Relaxed structures from a DFT study of CN on Se's site in free-standing monolayer 2H-WSe2

They can include metastable forms and reference structures, such as a clean host or a free molecule. Learned potentials proposed many of the starting structures, and made any amorphous part.

A slab (CNSe71W36, charge +1), relaxed in HSE06:
109
Lattice="19.7233 0 0 -9.8616 17.0809 0 0 0 19" pbc="T T F"
Se -0.017 1.892 7.845
Se 3.338 1.868 7.792
Se 6.597 1.893 7.831
Se 9.868 1.898 7.841
Se 1.64 4.81 7.792
Se 4.947 4.758 7.818
Se 8.235 4.753 7.833
Se 3.291 7.62 7.83
Se 6.587 7.608 7.832
Se 4.93 10.45 7.841
Se 3.277 13.285 7.847
Se 1.635 16.129 7.848
Se 4.919 16.129 7.848
Se 13.145 1.899 7.851
Se 16.434 1.903 7.877
Se -1.645 4.702 7.907
Se 11.518 4.753 7.853
Se 14.803 4.751 7.875
Se -3.288 7.576 7.887
Se -0.016 7.598 7.865
Se 9.875 7.603 7.852
Se 13.156 7.597 7.872
Se -4.937 10.439 7.883
Se -1.658 10.434 7.873
Se 1.631 10.443 7.851
Se 11.51 10.448 7.872
Se 8.228 10.451 7.853
Se -6.592 13.298 7.887
Se -3.301 13.281 7.873
Se -0.014 13.281 7.858
Se 6.57 13.287 7.851
Se 9.869 13.297 7.875
Se -4.936 16.12 7.865
Se -1.649 16.125 7.851
Se 8.217 16.133 7.877
Se -8.259 16.158 7.907
W 1.739 2.906 9.432
W 3.286 0.017 9.519
W 6.574 0.006 9.51
W 9.856 0.002 9.509
W 11.502 2.85 9.51
W 14.773 2.846 9.529
W 4.949 2.852 9.478
W 8.225 2.854 9.497
W 0.011 5.69 9.519
W 3.298 5.713 9.478
W 6.585 5.704 9.487
W 9.867 5.7 9.508
W 13.152 5.695 9.53
W -4.931 8.537 9.544
W -1.647 8.537 9.539
W 1.646 8.543 9.51
W 4.937 8.549 9.496
W 8.223 8.547 9.508
W 11.507 8.546 9.529
W -6.581 11.395 9.544
W -3.293 11.388 9.54
W -0.006 11.386 9.524
W 3.283 11.387 9.508
W 6.572 11.388 9.51
W 9.861 11.395 9.53
W -4.939 14.238 9.539
W -1.651 14.235 9.524
W 1.634 14.233 9.513
W 4.92 14.232 9.511
W 8.204 14.223 9.528
W 3.276 17.078 9.511
W 6.552 17.072 9.524
W 19.661 0.03 9.571
W 18.072 2.784 9.572
W -3.279 5.676 9.556
W -8.232 14.256 9.555
C 0.392 2.128 10.627
Se 4.942 4.755 11.14
N -0.538 1.591 11.184
Se 3.319 1.925 11.151
Se 6.581 1.914 11.158
Se 9.855 1.903 11.168
Se 13.124 1.891 11.18
Se 16.372 1.88 11.195
Se -1.615 4.709 11.206
Se 11.497 4.744 11.178
Se 14.782 4.737 11.202
Se 1.679 4.765 11.151
Se 8.217 4.752 11.16
Se -3.284 7.585 11.208
Se 0.012 7.589 11.184
Se 3.301 7.596 11.158
Se 6.576 7.593 11.159
Se 9.856 7.592 11.178
Se 13.143 7.59 11.198
Se -4.935 10.44 11.205
Se -1.642 10.44 11.197
Se 1.646 10.437 11.177
Se 4.928 10.437 11.168
Se 8.21 10.437 11.178
Se 11.498 10.44 11.198
Se -6.582 13.297 11.208
Se -3.289 13.291 11.197
Se -0.003 13.287 11.182
Se 3.277 13.281 11.173
Se 6.553 13.273 11.18
Se 9.846 13.286 11.202
Se -4.93 16.149 11.184
Se -1.647 16.141 11.177
Se 1.632 16.131 11.173
Se 4.906 16.122 11.181
Se 8.167 16.091 11.195
Se -8.238 16.18 11.206

A slab (CNSe71W36, net moment 1 μB), relaxed in HSE06:
109
Lattice="19.7233 0 0 -9.8616 17.0809 0 0 0 19" pbc="T T F"
Se 0 1.879 7.566
Se 3.291 1.89 7.643
Se 16.433 1.889 7.642
Se -1.647 4.763 7.615
Se 1.647 4.763 7.615
Se 0 7.61 7.644
Se 6.572 1.902 7.673
Se 9.862 1.903 7.677
Se 13.152 1.902 7.673
Se 4.933 4.745 7.661
Se 8.219 4.747 7.674
Se 11.505 4.747 7.674
Se 14.79 4.745 7.661
Se -3.291 7.599 7.658
Se 3.291 7.599 7.658
Se 6.577 7.596 7.672
Se 9.862 7.595 7.677
Se 13.147 7.596 7.672
Se -4.934 10.444 7.674
Se -1.646 10.45 7.665
Se 1.646 10.45 7.665
Se 4.934 10.444 7.674
Se 8.221 10.445 7.681
Se 11.503 10.445 7.681
Se -6.576 13.291 7.682
Se -3.289 13.292 7.676
Se 0 13.294 7.672
Se 3.289 13.292 7.676
Se 6.576 13.291 7.681
Se 9.862 13.295 7.684
Se -8.24 16.144 7.7
Se -4.931 16.134 7.673
Se -1.644 16.139 7.675
Se 1.644 16.139 7.675
Se 4.931 16.134 7.672
Se 8.241 16.144 7.7
W 3.286 0.01 9.332
W 6.571 0.006 9.335
W 9.862 0.006 9.337
W 13.153 0.006 9.335
W 16.438 0.01 9.331
W -1.606 2.845 9.252
W 1.606 2.845 9.252
W 4.912 2.849 9.322
W 14.812 2.849 9.322
W 8.214 2.85 9.337
W 11.51 2.85 9.336
W -3.278 5.691 9.308
W 0 5.695 9.284
W 3.279 5.691 9.308
W 6.57 5.695 9.33
W 9.862 5.696 9.337
W 13.153 5.695 9.33
W -4.928 8.541 9.33
W -1.642 8.543 9.317
W 1.643 8.543 9.317
W 4.928 8.541 9.33
W 8.218 8.543 9.338
W 11.506 8.543 9.339
W -6.574 11.391 9.341
W -3.287 11.391 9.333
W 0 11.392 9.329
W 3.287 11.391 9.333
W 6.574 11.391 9.34
W 9.862 11.395 9.345
W -8.217 14.237 9.346
W -4.93 14.241 9.339
W -1.643 14.24 9.336
W 1.644 14.24 9.336
W 4.931 14.241 9.339
W 8.218 14.237 9.346
W 0 0.068 9.37
C 0.002 2.049 10.459
Se -1.616 4.714 10.948
Se 1.617 4.714 10.948
Se 3.223 1.918 10.968
Se 6.555 1.907 10.992
Se 9.862 1.904 10.998
Se 13.169 1.907 10.992
Se 16.5 1.918 10.968
Se 4.913 4.746 10.981
Se 8.212 4.748 10.996
Se 11.511 4.748 10.996
Se 14.811 4.746 10.981
Se -3.276 7.581 10.98
Se 0 7.577 10.967
Se 3.276 7.582 10.98
Se 6.568 7.591 10.994
Se 9.862 7.593 11
Se 13.156 7.59 10.994
Se -4.926 10.436 10.996
Se -1.641 10.434 10.988
Se 1.641 10.434 10.987
Se 4.926 10.436 10.996
Se 8.217 10.44 11.002
Se 11.507 10.44 11.002
Se -6.568 13.288 11.004
Se -3.285 13.288 10.997
Se 0 13.287 10.995
Se 3.286 13.288 10.997
Se 6.569 13.288 11.003
Se 9.862 13.293 11.012
Se -8.204 16.142 10.992
Se -4.934 16.144 10.998
Se -1.645 16.139 10.997
Se 1.646 16.139 10.997
Se 4.934 16.144 10.998
Se 8.204 16.141 10.992
N -0.003 1.285 11.434

A slab (CNSe71W36, net moment 1 μB), relaxed in HSE06:
109
Lattice="19.7233 0 0 -9.8616 17.0809 0 0 0 19" pbc="T T F"
Se 1.644 4.816 7.826
Se -3.283 7.595 7.843
Se -0.003 7.627 7.843
Se 3.288 7.612 7.849
Se 6.565 7.575 7.846
Se 9.858 7.566 7.844
Se 13.153 7.57 7.846
Se -4.919 10.425 7.833
Se 4.921 10.44 7.832
Se 8.208 10.411 7.824
Se 11.51 10.408 7.823
Se -1.64 10.457 7.839
Se 1.642 10.461 7.839
Se -6.546 13.248 7.821
Se 9.856 13.247 7.81
Se -3.278 13.291 7.843
Se 3.28 13.301 7.843
Se 6.552 13.264 7.819
Se -8.152 16.057 7.77
Se -4.914 16.13 7.846
Se 8.157 16.09 7.756
Se 0.031 1.899 7.859
Se 3.198 1.904 7.935
Se 6.537 1.906 7.88
Se 9.856 1.903 7.876
Se 13.17 1.907 7.878
Se 16.495 1.922 7.895
Se 4.911 4.732 7.871
Se 8.205 4.732 7.868
Se 11.507 4.731 7.864
Se 14.804 4.73 7.869
Se -1.634 4.755 7.872
Se 0.001 13.307 7.85
Se -1.647 16.149 7.869
Se 4.927 16.146 7.859
Se 1.645 16.151 7.864
W 9.865 16.874 9.408
W 6.56 0.003 9.531
W 9.863 0.006 9.532
W 13.155 0.007 9.53
W 8.201 2.842 9.535
W 11.512 2.846 9.535
W 14.825 2.844 9.544
W 4.896 2.852 9.547
W -3.285 5.714 9.52
W 0.013 5.746 9.52
W 3.277 5.728 9.525
W 6.559 5.691 9.523
W 9.859 5.683 9.52
W 13.153 5.684 9.521
W -4.929 8.536 9.502
W 8.213 8.526 9.499
W 11.504 8.524 9.499
W -1.647 8.566 9.504
W 1.642 8.572 9.506
W 4.934 8.555 9.503
W -3.287 11.392 9.5
W 0.001 11.405 9.505
W 3.288 11.4 9.501
W 6.571 11.377 9.487
W 9.859 11.357 9.476
W 13.152 11.361 9.487
W -4.926 14.226 9.501
W -1.645 14.241 9.516
W 1.646 14.247 9.515
W 4.935 14.231 9.5
W 8.2 14.216 9.465
W 11.518 14.187 9.466
W -6.593 16.996 9.507
W 6.604 17.071 9.507
W -1.58 2.893 9.555
W 1.568 3.046 9.571
C 0.101 1.422 10.527
N 0.021 2.497 11.087
Se 8.218 10.429 11.149
Se 11.501 10.426 11.149
Se -6.575 13.252 11.147
Se 6.581 13.27 11.148
Se 9.855 13.254 11.123
Se -8.218 16.046 11.146
Se 3.194 1.882 11.162
Se 6.544 1.898 11.198
Se 9.857 1.901 11.194
Se 13.166 1.899 11.197
Se 16.506 1.892 11.192
Se 8.208 4.746 11.185
Se 11.506 4.746 11.188
Se -1.646 4.811 11.186
Se 4.912 4.756 11.193
Se 14.804 4.753 11.189
Se 1.649 4.886 11.244
Se -3.287 7.616 11.172
Se -0.005 7.644 11.174
Se 3.292 7.636 11.171
Se 6.57 7.597 11.171
Se 9.859 7.589 11.167
Se 13.149 7.592 11.168
Se -4.931 10.434 11.158
Se -1.645 10.459 11.166
Se 1.646 10.464 11.168
Se 4.934 10.451 11.161
Se -3.292 13.282 11.169
Se 0.001 13.295 11.174
Se 3.295 13.292 11.168
Se -4.939 16.111 11.185
Se -1.65 16.133 11.185
Se 1.648 16.135 11.189
Se 4.951 16.127 11.168
Se 8.224 16.084 11.152

A slab (CNSe71W36, charge -1, net moment 2 μB), relaxed in HSE06:
109
Lattice="19.7233 0 0 -9.8616 17.0809 0 0 0 19" pbc="T T F"
Se 0.027 1.882 7.548
Se 3.324 1.884 7.63
Se -8.188 16.107 7.63
Se 6.588 1.894 7.676
Se 9.863 1.898 7.696
Se 13.139 1.895 7.691
Se 4.923 4.747 7.684
Se 8.21 4.748 7.695
Se 11.491 4.748 7.703
Se 1.623 4.751 7.667
Se 14.766 4.76 7.701
Se -3.29 7.601 7.691
Se -0.011 7.574 7.705
Se 3.277 7.585 7.705
Se 6.564 7.596 7.702
Se 9.851 7.598 7.701
Se 13.138 7.602 7.703
Se -4.93 10.437 7.696
Se -1.638 10.43 7.705
Se 1.645 10.431 7.707
Se 4.928 10.44 7.708
Se 8.209 10.445 7.702
Se 11.498 10.444 7.695
Se -6.565 13.275 7.676
Se -3.273 13.274 7.687
Se 0.011 13.279 7.699
Se 3.294 13.288 7.707
Se 6.575 13.298 7.705
Se 9.856 13.291 7.684
Se -4.901 16.115 7.659
Se -1.627 16.125 7.687
Se 1.654 16.132 7.705
Se 8.203 16.146 7.667
Se 4.941 16.15 7.705
Se 16.472 1.958 7.771
Se -1.678 4.683 7.771
W 0.047 0.032 9.264
W 1.64 2.79 9.264
W 4.933 2.835 9.327
W 3.268 5.667 9.347
W -8.207 14.238 9.327
W -4.922 14.23 9.336
W 8.231 14.263 9.347
W -6.556 17.07 9.298
W -3.279 17.075 9.336
W 9.863 -0.001 9.357
W 13.154 0.009 9.367
W 16.446 0.013 9.366
W -1.464 2.743 9.433
W 8.213 2.844 9.351
W 11.501 2.843 9.361
W 14.727 2.881 9.37
W -0.006 5.678 9.366
W 6.562 5.691 9.354
W 9.847 5.698 9.36
W 13.13 5.705 9.364
W 16.374 5.733 9.37
W -4.93 8.546 9.361
W -1.649 8.531 9.367
W 1.633 8.53 9.365
W 4.921 8.537 9.366
W 8.209 8.546 9.363
W 11.494 8.551 9.36
W -6.575 11.393 9.351
W -3.286 11.386 9.357
W 0.003 11.385 9.364
W 3.287 11.387 9.368
W 6.572 11.397 9.366
W 9.858 11.399 9.354
W -1.637 14.23 9.353
W 1.647 14.232 9.364
W 4.935 14.248 9.365
C 0.184 1.791 10.46
Se 3.26 1.878 10.963
Se 6.562 1.889 11.001
Se 9.852 1.898 11.017
Se 13.13 1.897 11.042
Se 16.423 1.93 11.004
Se -1.678 4.74 11.004
Se 1.618 4.657 10.989
Se 4.915 4.722 11.003
Se 8.203 4.741 11.015
Se 11.487 4.748 11.021
Se 14.762 4.762 11.036
Se -3.296 7.609 11.042
Se -0.006 7.571 11.028
Se 3.274 7.563 11.017
Se 6.565 7.586 11.021
Se 9.852 7.597 11.021
Se 13.137 7.606 11.021
Se -4.936 10.447 11.017
Se -1.645 10.436 11.021
Se 1.642 10.43 11.026
Se 4.93 10.439 11.026
Se 8.218 10.449 11.021
Se 11.501 10.453 11.015
Se -6.573 13.3 11.001
Se -3.288 13.288 11.01
Se 0 13.285 11.022
Se 3.293 13.29 11.026
Se 6.593 13.311 11.017
Se 9.873 13.31 11.003
Se -4.935 16.134 10.985
Se -1.647 16.131 11.01
Se 1.645 16.134 11.021
Se 4.946 16.147 11.028
Se -8.215 16.165 10.963
Se 8.281 16.197 10.989
N -0.486 2.179 11.452

A slab (CNSe71W36, charge +1), relaxed in rev-vdW-DF2:
109
Lattice="19.8263 0 0 -9.9132 17.1701 0 0 0 19" pbc="T T F"
Se 0 1.922 7.816
Se -3.304 7.634 7.834
Se 0 7.645 7.83
Se 3.304 7.634 7.834
Se 6.607 7.615 7.836
Se 9.913 7.612 7.835
Se 13.22 7.615 7.836
Se -4.95 10.486 7.823
Se -1.65 10.502 7.831
Se 1.651 10.502 7.831
Se 4.95 10.486 7.823
Se 8.256 10.472 7.814
Se 11.57 10.472 7.814
Se -6.589 13.335 7.812
Se 6.589 13.335 7.812
Se 9.913 13.331 7.799
Se -3.298 13.363 7.834
Se 0 13.369 7.841
Se 3.298 13.363 7.834
Se -8.204 16.184 7.769
Se -4.945 16.227 7.847
Se 4.945 16.227 7.847
Se 8.204 16.184 7.769
Se 3.263 1.931 7.889
Se 6.592 1.917 7.871
Se 9.913 1.913 7.867
Se 13.234 1.917 7.871
Se 16.563 1.931 7.889
Se -1.653 4.772 7.859
Se 1.653 4.772 7.859
Se 4.953 4.757 7.858
Se 8.259 4.76 7.856
Se 11.568 4.76 7.856
Se 14.873 4.757 7.858
Se -1.652 16.231 7.857
Se 1.652 16.231 7.857
W 9.913 17.047 9.427
W 6.604 0.005 9.542
W 9.913 0.005 9.544
W 13.223 0.006 9.543
W 8.254 2.863 9.548
W 11.572 2.863 9.548
W -3.312 5.742 9.531
W 3.312 5.742 9.531
W 6.606 5.72 9.534
W 9.913 5.719 9.532
W 13.221 5.72 9.534
W 0 5.75 9.526
W -4.958 8.586 9.513
W -1.652 8.596 9.514
W 1.652 8.596 9.514
W 4.958 8.586 9.513
W 8.261 8.577 9.51
W 11.565 8.576 9.51
W 6.609 11.435 9.499
W 9.913 11.431 9.488
W 13.218 11.435 9.498
W -3.306 11.451 9.511
W 0 11.456 9.515
W 3.307 11.451 9.511
W -4.96 14.305 9.512
W -1.654 14.315 9.527
W 1.654 14.315 9.527
W 4.96 14.305 9.512
W 8.254 14.289 9.478
W 11.573 14.289 9.478
W -6.623 17.162 9.518
W 6.623 17.163 9.518
W -1.593 2.902 9.572
W 1.593 2.901 9.572
W 4.932 2.863 9.559
W 14.894 2.863 9.559
C 0 1.447 10.61
Se 3.248 1.902 11.226
Se 6.596 1.909 11.231
Se 9.913 1.911 11.228
Se 13.23 1.909 11.231
Se 16.578 1.902 11.226
N 0 2.536 11.177
Se -1.666 4.835 11.216
Se 1.666 4.835 11.216
Se 4.951 4.782 11.225
Se 8.259 4.775 11.221
Se 11.567 4.776 11.221
Se 14.875 4.782 11.225
Se 6.609 7.638 11.201
Se 9.913 7.635 11.2
Se 13.217 7.638 11.201
Se -3.308 7.656 11.202
Se 0 7.658 11.204
Se 3.307 7.656 11.203
Se -4.961 10.496 11.19
Se -1.654 10.504 11.195
Se 1.654 10.504 11.195
Se 4.961 10.496 11.19
Se 8.265 10.49 11.181
Se 11.562 10.49 11.181
Se -6.617 13.34 11.18
Se 6.617 13.34 11.18
Se 9.913 13.338 11.16
Se -3.312 13.354 11.199
Se 0 13.357 11.205
Se 3.312 13.354 11.199
Se -8.266 16.175 11.172
Se -4.971 16.208 11.205
Se -1.656 16.215 11.22
Se 1.656 16.215 11.22
Se 4.971 16.208 11.205
Se 8.266 16.175 11.172

A slab (CNSe71W36, net moment 1 μB), relaxed in rev-vdW-DF2:
109
Lattice="19.8263 0 0 -9.9132 17.1701 0 0 0 19" pbc="T T F"
Se -0.015 1.916 7.543
Se 3.32 1.904 7.604
Se 1.646 4.779 7.629
Se -8.251 16.204 7.604
Se -4.944 16.209 7.637
Se 8.25 16.217 7.628
Se 6.615 1.909 7.65
Se 9.916 1.909 7.666
Se 13.219 1.907 7.669
Se 16.54 1.923 7.684
Se -1.656 4.746 7.684
Se 4.955 4.773 7.653
Se 8.262 4.771 7.665
Se 11.567 4.771 7.671
Se 14.873 4.768 7.669
Se -3.303 7.631 7.669
Se -0.001 7.632 7.662
Se 3.305 7.629 7.666
Se 6.608 7.633 7.669
Se 9.912 7.632 7.671
Se 13.217 7.63 7.671
Se -4.956 10.49 7.666
Se -1.649 10.491 7.667
Se 1.656 10.491 7.668
Se 4.958 10.492 7.672
Se 8.259 10.493 7.669
Se 11.564 10.492 7.666
Se -6.607 13.349 7.65
Se -3.299 13.349 7.658
Se 0.005 13.352 7.666
Se 3.308 13.352 7.668
Se 6.61 13.355 7.665
Se 9.909 13.354 7.653
Se -1.645 16.214 7.658
Se 1.655 16.215 7.667
Se 4.955 16.216 7.662
W 0.013 0.037 9.256
W 3.298 0.004 9.293
W 6.608 0 9.329
W 9.914 -0.001 9.345
W 13.221 -0.002 9.348
W 16.532 -0.001 9.337
W 1.627 2.832 9.256
W 4.947 2.856 9.32
W 8.257 2.86 9.342
W 11.566 2.861 9.35
W 0.006 5.715 9.337
W 3.291 5.707 9.333
W 6.604 5.721 9.343
W -1.649 8.583 9.348
W 1.652 8.58 9.346
W -3.304 11.447 9.345
W 0.002 11.445 9.348
W -6.61 11.451 9.343
W 9.913 11.452 9.343
W -8.261 14.32 9.32
W -4.957 14.31 9.329
W -1.651 14.308 9.342
W 1.655 14.307 9.348
W 4.961 14.311 9.346
W 8.269 14.328 9.333
W -1.592 2.827 9.369
W 14.868 2.862 9.351
W -3.305 5.725 9.351
W 9.912 5.723 9.351
W 13.221 5.722 9.353
W -4.956 8.585 9.35
W 4.954 8.58 9.351
W 8.26 8.586 9.351
W 11.565 8.587 9.351
W 3.306 11.445 9.351
W 6.611 11.451 9.351
C 0.12 1.84 10.468
Se 3.256 1.904 10.976
Se 6.59 1.904 11.012
Se 9.907 1.907 11.027
Se 13.217 1.904 11.031
Se 16.525 1.896 11.016
Se 1.631 4.702 10.996
Se -1.64 4.773 11.016
Se 4.944 4.754 11.013
Se 8.254 4.766 11.026
Se 11.564 4.769 11.032
Se 14.875 4.766 11.037
Se -3.301 7.634 11.031
Se 0.005 7.619 11.026
Se 3.298 7.609 11.024
Se 6.605 7.625 11.03
Se 9.912 7.632 11.032
Se 13.218 7.633 11.032
Se -4.959 10.499 11.027
Se -1.652 10.493 11.028
Se 1.654 10.488 11.029
Se 4.959 10.491 11.031
Se 8.264 10.499 11.03
Se 11.565 10.501 11.027
Se -6.615 13.372 11.013
Se -3.31 13.361 11.02
Se -0.001 13.355 11.027
Se 3.31 13.356 11.029
Se 6.624 13.371 11.024
Se 9.92 13.374 11.013
Se -4.976 16.227 10.997
Se -1.66 16.218 11.02
Se 1.653 16.216 11.028
Se 4.969 16.218 11.026
Se -8.282 16.261 10.976
Se 8.309 16.269 10.996
N -0.541 2.22 11.457

A slab (CNSe71W36, charge -1, net moment 2 μB), relaxed in rev-vdW-DF2:
109
Lattice="19.8263 0 0 -9.9132 17.1701 0 0 0 19" pbc="T T F"
Se 0 1.908 7.37
Se 3.309 1.908 7.48
Se 6.609 1.907 7.527
Se 9.913 1.908 7.54
Se 13.217 1.907 7.527
Se 16.517 1.908 7.481
Se -1.655 4.774 7.481
Se 1.655 4.774 7.481
Se 4.955 4.769 7.522
Se 8.261 4.769 7.539
Se 11.565 4.769 7.539
Se 14.871 4.769 7.522
Se -3.304 7.632 7.527
Se 0 7.636 7.516
Se 3.304 7.632 7.527
Se 6.608 7.632 7.539
Se 9.913 7.631 7.544
Se 13.218 7.632 7.539
Se -4.957 10.493 7.54
Se -1.652 10.495 7.534
Se 1.652 10.495 7.535
Se 4.957 10.493 7.54
Se 8.26 10.493 7.539
Se 11.566 10.493 7.539
Se -6.608 13.355 7.527
Se -3.303 13.353 7.535
Se 0 13.355 7.538
Se 3.303 13.353 7.535
Se 6.608 13.355 7.527
Se 9.913 13.356 7.522
Se -8.259 16.212 7.481
Se -4.953 16.214 7.516
Se -1.65 16.215 7.534
Se 1.65 16.215 7.535
Se 4.953 16.214 7.516
Se 8.259 16.212 7.481
W 0 0.061 9.121
W -1.599 2.831 9.121
W 1.599 2.831 9.121
W 3.289 0.009 9.171
W 6.603 0 9.206
W 9.913 -0.001 9.217
W 13.223 0 9.207
W 16.538 0.009 9.171
W 4.938 2.855 9.192
W 8.254 2.859 9.216
W 11.572 2.859 9.216
W 14.889 2.855 9.192
W -3.289 5.71 9.191
W 0 5.705 9.171
W 3.289 5.71 9.192
W 6.602 5.719 9.214
W 9.913 5.721 9.222
W 13.224 5.72 9.214
W -4.951 8.581 9.216
W -1.65 8.58 9.206
W 1.65 8.58 9.207
W 4.951 8.581 9.217
W 8.259 8.586 9.222
W 11.567 8.586 9.222
W -3.303 11.448 9.217
W 0 11.445 9.217
W 3.303 11.447 9.217
W -6.609 11.454 9.217
W 6.609 11.454 9.217
W 9.913 11.455 9.214
W -8.265 14.328 9.192
W -4.96 14.313 9.206
W -1.653 14.309 9.216
W 1.653 14.309 9.217
W 4.959 14.313 9.207
W 8.265 14.328 9.192
C 0 1.908 10.377
Se 3.231 1.913 10.847
Se 16.596 1.914 10.847
Se -1.62 4.703 10.847
Se 1.62 4.703 10.847
Se -8.303 16.277 10.847
Se 8.303 16.277 10.847
Se 6.583 1.907 10.886
Se 9.913 1.908 10.896
Se 13.244 1.907 10.886
Se 4.933 4.756 10.879
Se 8.253 4.766 10.897
Se 11.573 4.766 10.897
Se 14.893 4.756 10.879
Se -3.291 7.609 10.886
Se 0 7.599 10.874
Se 3.291 7.609 10.886
Se 6.602 7.626 10.897
Se 9.913 7.631 10.901
Se 13.225 7.626 10.897
Se -4.957 10.493 10.896
Se -1.651 10.484 10.894
Se 1.651 10.484 10.894
Se 4.956 10.493 10.896
Se 8.262 10.502 10.897
Se 11.565 10.502 10.897
Se -6.621 13.377 10.886
Se -3.311 13.36 10.894
Se 0 13.355 10.897
Se 3.311 13.36 10.894
Se 6.622 13.377 10.886
Se 9.913 13.382 10.879
Se -4.985 16.233 10.874
Se -1.66 16.22 10.894
Se 1.66 16.22 10.894
Se 4.985 16.233 10.874
N 0 1.908 11.63
